Relaxed structures: Fm-3m BaF2(110) on P63/mmc BN(0001)

2 cells of BaF2(110) on 10 of BN(0001), with [1-10] along [1-100]; the film is strained by +1.6% and −0.4% in the plane and −0.5% along its normal. The learned potential PET-MAD placed the film on the substrate, for up to three pairs of terminations. DFT then relaxed up to 6 Å on each side of the interface, with the rest of the substrate held and the rest of the film rigid, and the same atoms of each slab alone.

The interface (60 B, 18 Ba, 36 F and 60 N atoms), relaxed in r2SCAN+rVV10:
174
Lattice="0 4.3341 0 -12.5114 0 0 0 0 50.4" pbc="T T F"
N -11.244 0.723 6.712
N -8.742 0.723 6.712
N -6.239 0.723 6.712
N -3.737 0.723 6.712
N -1.235 0.723 6.712
B -12.495 1.445 6.713
B -9.992 1.445 6.713
B -7.49 1.445 6.713
B -4.988 1.445 6.713
B -2.486 1.445 6.713
N -12.495 2.89 6.712
N -9.993 2.89 6.712
N -7.49 2.89 6.712
N -4.988 2.89 6.712
N -2.486 2.89 6.712
B -11.244 3.612 6.713
B -8.741 3.612 6.713
B -6.239 3.612 6.713
B -3.737 3.612 6.713
B -1.234 3.612 6.713
B -11.27 0.713 10.036
B -8.768 0.713 10.036
B -6.265 0.713 10.036
B -3.763 0.713 10.036
B -1.261 0.713 10.036
N -10.019 1.436 10.036
N -7.517 1.436 10.036
N -5.014 1.436 10.036
N -2.512 1.436 10.036
N -0.01 1.436 10.036
B -10.019 2.88 10.036
B -7.516 2.88 10.036
B -5.014 2.88 10.036
B -2.512 2.88 10.036
B -0.01 2.88 10.036
N -11.27 3.603 10.036
N -8.768 3.603 10.036
N -6.266 3.603 10.036
N -3.763 3.603 10.036
N -1.261 3.603 10.036
N -11.26 0.722 13.404
N -8.758 0.722 13.404
N -6.256 0.722 13.404
N -3.753 0.722 13.404
N -1.251 0.722 13.404
B -10.009 1.445 13.404
B -7.507 1.445 13.404
B -5.005 1.445 13.404
B -2.502 1.445 13.404
B 0 1.445 13.404
N -10.009 2.889 13.404
N -7.507 2.889 13.404
N -5.005 2.889 13.404
N -2.502 2.889 13.404
N 0 2.889 13.404
B -11.26 3.612 13.404
B -8.758 3.612 13.404
B -6.256 3.612 13.404
B -3.753 3.612 13.404
B -1.251 3.612 13.404
B -11.26 0.722 16.64
B -8.758 0.722 16.64
B -6.256 0.722 16.64
B -3.753 0.722 16.64
B -1.251 0.722 16.64
N -10.009 1.445 16.64
N -7.507 1.445 16.64
N -5.005 1.445 16.64
N -2.502 1.445 16.64
N 0 1.445 16.64
B -10.009 2.889 16.64
B -7.507 2.889 16.64
B -5.005 2.889 16.64
B -2.502 2.889 16.64
B 0 2.889 16.64
N -11.26 3.612 16.64
N -8.758 3.612 16.64
N -6.256 3.612 16.64
N -3.753 3.612 16.64
N -1.251 3.612 16.64
N -11.269 0.734 19.995
N -8.767 0.735 20.002
N -6.265 0.734 19.995
N -3.762 0.734 19.987
N -1.26 0.735 19.988
B -10.018 1.457 19.998
B -7.516 1.457 19.998
B -5.014 1.457 19.99
B -2.511 1.457 19.985
B -0.009 1.457 19.991
N -10.018 2.902 19.999
N -7.516 2.901 19.998
N -5.013 2.901 19.989
N -2.511 2.901 19.986
N -0.009 2.901 19.99
B -11.27 3.624 19.995
B -8.767 3.624 19.999
B -6.265 3.624 19.994
B -3.763 3.624 19.986
B -1.26 3.624 19.987
B -11.314 0.76 23.34
B -8.809 0.762 23.297
B -6.305 0.759 23.339
B -3.811 0.764 23.302
B -1.296 0.764 23.304
N -10.059 1.481 23.332
N -7.559 1.481 23.331
N -5.056 1.484 23.324
N -2.554 1.484 23.321
N -0.05 1.485 23.326
B -2.553 2.931 23.321
N -3.803 3.654 23.326
N -1.304 3.655 23.326
B -10.065 2.927 23.361
B -7.553 2.927 23.362
B -5.057 2.928 23.355
B -0.05 2.928 23.356
N -11.312 3.651 23.352
N -8.809 3.651 23.358
N -6.306 3.651 23.352
F -10.296 2.642 26.4
F -7.368 2.643 26.398
F -4.042 2.606 26.403
F -1.11 2.606 26.403
Ba -2.576 0.437 26.488
Ba -8.832 0.474 26.502
F -10.393 0.465 28.545
F -7.272 0.465 28.545
F -4.134 0.457 28.539
F -1.02 0.456 28.54
Ba -11.962 2.627 28.451
Ba -5.703 2.627 28.45
Ba -8.833 0.464 30.714
Ba -2.578 0.463 30.711
F -10.402 2.631 30.686
F -7.264 2.631 30.686
F -4.147 2.629 30.685
F -1.008 2.629 30.685
F -10.398 0.464 32.861
F -7.27 0.464 32.861
F -4.142 0.464 32.861
F -1.014 0.464 32.861
Ba -11.962 2.631 32.861
Ba -5.706 2.631 32.861
Ba -8.834 0.464 35.026
Ba -2.578 0.464 35.026
F -10.398 2.631 35.026
F -7.27 2.631 35.026
F -4.142 2.631 35.026
F -1.014 2.631 35.026
F -10.398 0.464 37.192
F -7.27 0.464 37.192
F -4.142 0.464 37.192
F -1.014 0.464 37.192
Ba -11.962 2.631 37.192
Ba -5.706 2.631 37.192
Ba -8.833 0.463 39.343
Ba -2.578 0.463 39.343
F -10.402 2.628 39.377
F -7.26 2.63 39.379
F -4.147 2.628 39.377
F -1.004 2.63 39.379
F -10.386 0.46 41.527
F -7.28 0.46 41.525
F -4.13 0.46 41.527
F -1.025 0.46 41.525
Ba -11.961 2.627 41.613
Ba -5.705 2.627 41.613
Ba -8.833 0.457 43.568
Ba -2.577 0.457 43.568
F -10.279 2.624 43.659
F -7.389 2.624 43.657
F -4.023 2.624 43.659
F -1.133 2.624 43.657

The strained slab of Fm-3m BaF2(110) alone (18 Ba and 36 F atoms), relaxed in r2SCAN+rVV10:
54
Lattice="0 4.3341 0 -12.5114 0 0 0 0 30.72" pbc="T T F"
F -10.281 2.632 6.724
F -7.392 2.632 6.729
F -4.025 2.631 6.726
F -1.135 2.631 6.726
Ba -8.835 0.466 6.82
Ba -2.58 0.463 6.818
Ba -11.964 2.635 8.772
Ba -5.708 2.635 8.774
F -10.39 0.467 8.862
F -7.282 0.467 8.864
F -4.133 0.466 8.862
F -1.026 0.466 8.863
Ba -8.837 0.468 11.046
Ba -2.58 0.469 11.045
F -10.406 2.636 11.012
F -7.263 2.635 11.012
F -4.15 2.635 11.011
F -1.007 2.635 11.011
F -10.4 0.47 13.197
F -7.272 0.47 13.197
F -4.145 0.47 13.197
F -1.017 0.47 13.197
Ba -11.964 2.637 13.197
Ba -5.708 2.637 13.197
Ba -8.836 0.47 15.362
Ba -2.581 0.47 15.362
F -10.4 2.637 15.362
F -7.272 2.637 15.362
F -4.145 2.637 15.362
F -1.017 2.637 15.362
F -10.4 0.47 17.528
F -7.272 0.47 17.528
F -4.145 0.47 17.528
F -1.017 0.47 17.528
Ba -11.964 2.637 17.528
Ba -5.708 2.637 17.528
Ba -8.836 0.469 19.679
Ba -2.58 0.469 19.679
F -10.405 2.634 19.714
F -7.263 2.635 19.715
F -4.149 2.634 19.714
F -1.007 2.635 19.715
F -10.389 0.466 21.863
F -7.283 0.466 21.862
F -4.133 0.466 21.863
F -1.027 0.466 21.862
Ba -11.964 2.633 21.95
Ba -5.708 2.633 21.95
Ba -8.835 0.463 23.904
Ba -2.579 0.463 23.904
F -10.281 2.63 23.996
F -7.391 2.63 23.993
F -4.026 2.63 23.996
F -1.136 2.63 23.993
